Relaxed structures from a DFT study of these cases:
- the etch step (*Ge)2(*SiF)GeF + F2(g) → (*Ge)2GeF2 + *SiF2 (F2 breaking the Ge-Si dimer bond) on Si0.5Ge0.5(100)-(2×1), with one F on each dimer atom
- the etch step F2(g) → F (on a further Ge) + F (on the site's own Ge), with none of the surface's bonds parted (the first reaction of F2 near the Ge-Si dimer bond of (*Ge)2(*SiF)GeF) on Si0.5Ge0.5(100)-(2×1), with one F on each dimer atom

They can include metastable forms and reference structures, such as a clean host or a free molecule. Learned potentials proposed many of the starting structures, and made any amorphous part.

A slab (F8Ge28H16Si28), relaxed in r2SCAN+rVV10 with the first 32 atoms held:
80
Lattice="11.0667 0 0 0 11.0667 0 0 0 22.5" pbc="T T F"
H 3.598 0.842 6.015
H 9.121 0.841 6.005
H 4.704 1.916 6.021
H 10.257 1.954 6.036
H 0.807 3.582 6.037
H 6.372 3.599 6.016
H 1.93 4.685 6.029
H 7.483 4.721 6.046
H 9.133 6.326 6.044
H 3.584 6.371 6
H 4.724 7.489 6.036
H 10.237 7.505 6.044
H 0.831 9.102 6.049
H 6.342 9.119 6.042
H 1.928 10.234 6.016
H 7.467 10.225 6.018
Ge 2.767 0 6.959
Ge 8.3 0 6.959
Si 0 2.767 6.959
Ge 5.533 2.767 6.959
Ge 2.767 5.533 6.959
Si 8.3 5.533 6.959
Si 0 8.3 6.959
Si 5.533 8.3 6.959
Si 1.383 1.383 8.343
Ge 6.917 1.383 8.343
Si 4.15 4.15 8.343
Ge 9.683 4.15 8.343
Si 1.383 6.917 8.343
Si 6.917 6.917 8.343
Ge 4.15 9.683 8.343
Ge 9.683 9.683 8.343
Si 2.727 2.805 9.672
Si 0.047 5.517 9.704
Ge 5.538 5.527 9.724
Ge 2.751 8.28 9.74
Si 8.261 8.301 9.686
Si 5.545 11.052 9.716
Ge 0.002 0.04 9.763
Ge 8.329 2.743 9.785
Ge 4.117 1.39 10.998
Ge 9.663 6.904 11
Si 1.369 4.129 11.119
Si 6.935 4.158 11.076
Si 1.398 9.697 11.07
Si 9.712 1.399 11.214
Ge 4.16 6.918 11.206
Ge 6.908 9.668 11.153
Ge 5.536 2.775 12.4
Si 8.283 5.54 12.38
Ge 11.056 8.321 12.396
Si 2.769 11.057 12.377
Si 0.034 2.768 12.551
Ge 2.73 5.49 12.593
Si 5.539 8.305 12.61
Ge 8.337 11.062 12.613
Si 1.424 1.302 13.815
Si 6.961 6.853 13.839
Si 4.114 9.76 13.832
Ge 9.666 4.223 13.857
Ge 1.306 6.951 13.943
Si 9.765 9.644 13.917
Ge 6.842 1.4 13.951
Ge 4.209 4.111 13.964
Si 5.011 0.429 15.126
Ge 3.266 2.168 15.1
Ge 7.766 3.333 15.114
Si 6.045 5.105 15.123
Si 10.543 6.029 15.147
Ge 8.807 7.774 15.077
Ge 2.255 8.889 15.076
Si 0.488 10.618 15.082
F 5.37 0.001 16.617
F 5.697 5.535 16.617
F 10.884 5.619 16.646
F 0.135 11.047 16.575
F 2.767 2.546 16.726
F 8.309 8.196 16.693
F 2.719 8.516 16.714
F 8.23 2.959 16.751

A slab (F8Ge28H16Si28), relaxed in r2SCAN+rVV10 with the first 32 atoms held:
80
Lattice="11.0667 0 0 0 11.0667 0 0 0 25" pbc="T T F"
H 3.598 0.842 6.015
H 9.121 0.841 6.005
H 4.704 1.916 6.021
H 10.257 1.954 6.036
H 0.807 3.582 6.037
H 6.372 3.599 6.016
H 1.93 4.685 6.029
H 7.483 4.721 6.046
H 9.133 6.326 6.044
H 3.584 6.371 6
H 4.724 7.489 6.036
H 10.237 7.505 6.044
H 0.831 9.102 6.049
H 6.342 9.119 6.042
H 1.928 10.234 6.016
H 7.467 10.225 6.018
Ge 2.767 0 6.959
Ge 8.3 0 6.959
Si 0 2.767 6.959
Ge 5.533 2.767 6.959
Ge 2.767 5.533 6.959
Si 8.3 5.533 6.959
Si 0 8.3 6.959
Si 5.533 8.3 6.959
Si 1.383 1.383 8.343
Ge 6.917 1.383 8.343
Si 4.15 4.15 8.343
Ge 9.683 4.15 8.343
Si 1.383 6.917 8.343
Si 6.917 6.917 8.343
Ge 4.15 9.683 8.343
Ge 9.683 9.683 8.343
Si 2.727 2.806 9.672
Si 0.047 5.518 9.704
Ge 5.538 5.527 9.724
Ge 2.75 8.28 9.74
Si 8.261 8.302 9.686
Si 5.545 11.053 9.715
Ge 0.002 0.04 9.763
Ge 8.328 2.743 9.785
Ge 4.117 1.39 10.998
Ge 9.663 6.904 11
Si 1.369 4.129 11.119
Si 6.935 4.158 11.076
Si 1.397 9.696 11.07
Si 9.712 1.399 11.214
Ge 4.16 6.918 11.205
Ge 6.908 9.668 11.152
Ge 5.535 2.776 12.401
Si 8.282 5.54 12.38
Ge 11.055 8.321 12.397
Si 2.768 11.057 12.376
Si 0.034 2.768 12.551
Ge 2.729 5.49 12.593
Si 5.538 8.305 12.61
Ge 8.337 11.062 12.613
Si 1.424 1.303 13.814
Si 6.96 6.854 13.838
Si 4.113 9.76 13.832
Ge 9.666 4.224 13.857
Ge 1.305 6.95 13.945
Si 9.763 9.644 13.918
Ge 6.841 1.4 13.951
Ge 4.208 4.112 13.965
Si 5.01 0.43 15.126
Ge 3.265 2.168 15.1
Ge 7.765 3.334 15.113
Si 6.044 5.106 15.124
Si 10.542 6.028 15.149
Ge 8.807 7.774 15.078
Ge 2.254 8.889 15.076
Si 0.488 10.618 15.081
F 5.367 0.001 16.617
F 5.695 5.535 16.617
F 10.883 5.617 16.648
F 0.135 11.046 16.574
F 2.764 2.545 16.726
F 8.228 2.96 16.749
F 8.308 8.196 16.694
F 2.718 8.515 16.713

A slab (F10Ge28H16Si28), relaxed in r2SCAN+rVV10 with the first 32 atoms held:
82
Lattice="11.0667 0 0 0 11.0667 0 0 0 25" pbc="T T F"
H 3.598 0.842 6.015
H 9.121 0.841 6.005
H 4.704 1.916 6.021
H 10.257 1.954 6.036
H 0.807 3.582 6.037
H 6.372 3.599 6.016
H 1.93 4.685 6.029
H 7.483 4.721 6.046
H 9.133 6.326 6.044
H 3.584 6.371 6
H 4.724 7.489 6.036
H 10.237 7.505 6.044
H 0.831 9.102 6.049
H 6.342 9.119 6.042
H 1.928 10.234 6.016
H 7.467 10.225 6.018
Ge 2.767 0 6.959
Ge 8.3 0 6.959
Si 0 2.767 6.959
Ge 5.533 2.767 6.959
Ge 2.767 5.533 6.959
Si 8.3 5.533 6.959
Si 0 8.3 6.959
Si 5.533 8.3 6.959
Si 1.383 1.383 8.343
Ge 6.917 1.383 8.343
Si 4.15 4.15 8.343
Ge 9.683 4.15 8.343
Si 1.383 6.917 8.343
Si 6.917 6.917 8.343
Ge 4.15 9.683 8.343
Ge 9.683 9.683 8.343
Si 2.74 2.798 9.671
Si 0.037 5.519 9.7
Ge 5.532 5.533 9.725
Ge 2.745 8.285 9.741
Si 8.27 8.287 9.684
Si 5.542 11.065 9.71
Ge 0.001 0.042 9.77
Ge 8.333 2.738 9.786
Ge 4.135 1.401 11.025
Ge 9.656 6.888 11.027
Si 1.365 4.123 11.087
Si 6.936 4.157 11.066
Si 1.397 9.699 11.082
Ge 6.915 9.675 11.111
Si 9.71 1.401 11.228
Ge 4.152 6.923 11.208
Ge 5.559 2.809 12.434
Si 8.25 5.518 12.408
Ge 11.053 8.315 12.408
Si 2.775 11.065 12.388
Si 0.056 2.776 12.542
Ge 2.7 5.477 12.565
Si 5.547 8.342 12.57
Ge 8.329 11.034 12.6
Si 1.422 1.295 13.825
Si 6.96 6.911 13.805
Si 4.116 9.755 13.832
Ge 6.802 1.348 13.941
Ge 4.166 4.111 13.944
Ge 9.71 4.263 13.851
Ge 1.315 6.946 13.947
Si 9.775 9.649 13.927
Ge 3.247 2.172 15.115
Ge 8.803 7.794 15.087
Ge 2.258 8.888 15.068
Si 0.501 10.61 15.097
Si 4.98 0.417 15.155
Ge 8.461 2.635 15.168
Si 5.539 5.626 15.153
Si 10.552 6.058 15.175
F 9.719 1.397 15.324
F 4.586 6.621 15.944
F 6.407 4.811 16.204
F 0.293 10.895 16.647
F 5.363 11.062 16.64
F 2.757 2.588 16.733
F 10.884 5.623 16.668
F 8.261 8.203 16.692
F 2.671 8.574 16.729
F 8.219 2.97 16.834
